Relaxed surfaces of Hf3B4Au2 (P-3m1)

Miller indices refer to the conventional cell with roughly a = 3.1 Å, c = 13.5 Å. A slab's termination, or an adsorbate's site, needn't be the most stable one. Unless it was free, the lattice is the bulk crystal's, which may come from another functional.

A (0001) slab (2 Au, 4 B and 3 Hf atoms), relaxed in RPBE:
9
Lattice="3.1867 0 0 -1.5934 2.7598 0 0 0 26.407" pbc="T T F"
Au 1.593 0.92 7.523
Hf 0 0 9.73
B 0 1.84 11.441
B 1.593 0.92 11.456
Hf 0 0 13.203
B 1.593 0.92 14.966
B 0 1.84 14.951
Hf 0 0 16.677
Au 0 1.84 18.884

A (0001) slab with H added as an adsorbate (6 Au, 12 B, 1 H and 9 Hf atoms), relaxed in RPBE with the first 21 atoms held:
28
Lattice="0 5.5196 0 -4.7801 2.7598 0 0 0 26.407" pbc="T T F"
Au -1.593 0.92 6.273
Au -3.187 3.68 6.273
Au 0 3.68 6.273
Hf 0 0 8.48
Hf -1.593 2.76 8.48
Hf -3.187 5.52 8.48
B -1.593 0.92 10.206
B -3.187 1.84 10.191
B 0 1.84 10.191
B -3.187 3.68 10.206
B 0 3.68 10.206
B -1.593 4.6 10.191
Hf 0 0 11.953
Hf -1.593 2.76 11.953
Hf -3.187 5.52 11.953
B -1.593 0.92 13.716
B -3.187 1.84 13.701
B 0 1.84 13.701
B -3.187 3.68 13.716
B 0 3.68 13.716
B -1.593 4.6 13.701
Hf 0 0.024 15.411
Hf -1.572 2.748 15.41
Hf -3.208 5.508 15.41
Au -3.187 1.84 17.588
Au -1.593 4.599 17.588
Au 0 1.835 17.734
H 0 1.81 19.4

A (0001) slab with H added as an adsorbate (6 Au, 12 B, 1 H and 9 Hf atoms), relaxed in RPBE with the first 21 atoms held:
28
Lattice="0 5.5196 0 -4.7801 2.7598 0 0 0 26.407" pbc="T T F"
Au -1.593 0.92 6.273
Au -3.187 3.68 6.273
Au 0 3.68 6.273
Hf 0 0 8.48
Hf -1.593 2.76 8.48
Hf -3.187 5.52 8.48
B -1.593 0.92 10.206
B -3.187 1.84 10.191
B 0 1.84 10.191
B -3.187 3.68 10.206
B 0 3.68 10.206
B -1.593 4.6 10.191
Hf 0 0 11.953
Hf -1.593 2.76 11.953
Hf -3.187 5.52 11.953
B -1.593 0.92 13.716
B -3.187 1.84 13.701
B 0 1.84 13.701
B -3.187 3.68 13.716
B 0 3.68 13.716
B -1.593 4.6 13.701
Hf -1.594 2.758 15.391
Hf -3.185 5.521 15.391
Hf -0.001 0 15.477
Au -3.15 1.819 17.603
Au -1.726 4.439 17.697
Au -4.707 4.795 17.697
H -0.586 0.338 17.936

A (0001) slab with H added as an adsorbate (6 Au, 12 B, 1 H and 9 Hf atoms), relaxed in RPBE with the first 21 atoms held:
28
Lattice="0 5.5196 0 -4.7801 2.7598 0 0 0 26.407" pbc="T T F"
Au -1.593 0.92 6.273
Au -3.187 3.68 6.273
Au 0 3.68 6.273
Hf 0 0 8.48
Hf -1.593 2.76 8.48
Hf -3.187 5.52 8.48
B -1.593 0.92 10.206
B -3.187 1.84 10.191
B 0 1.84 10.191
B -3.187 3.68 10.206
B 0 3.68 10.206
B -1.593 4.6 10.191
Hf 0 0 11.953
Hf -1.593 2.76 11.953
Hf -3.187 5.52 11.953
B -1.593 0.92 13.716
B -3.187 1.84 13.701
B 0 1.84 13.701
B -3.187 3.68 13.716
B 0 3.68 13.716
B -1.593 4.6 13.701
Hf -0.037 0.021 15.426
Hf -1.593 2.717 15.426
Hf -3.15 5.541 15.426
H -1.593 0.92 16.344
Au -3.469 2.003 17.75
Au -1.593 4.274 17.75
Au -4.498 4.762 17.75
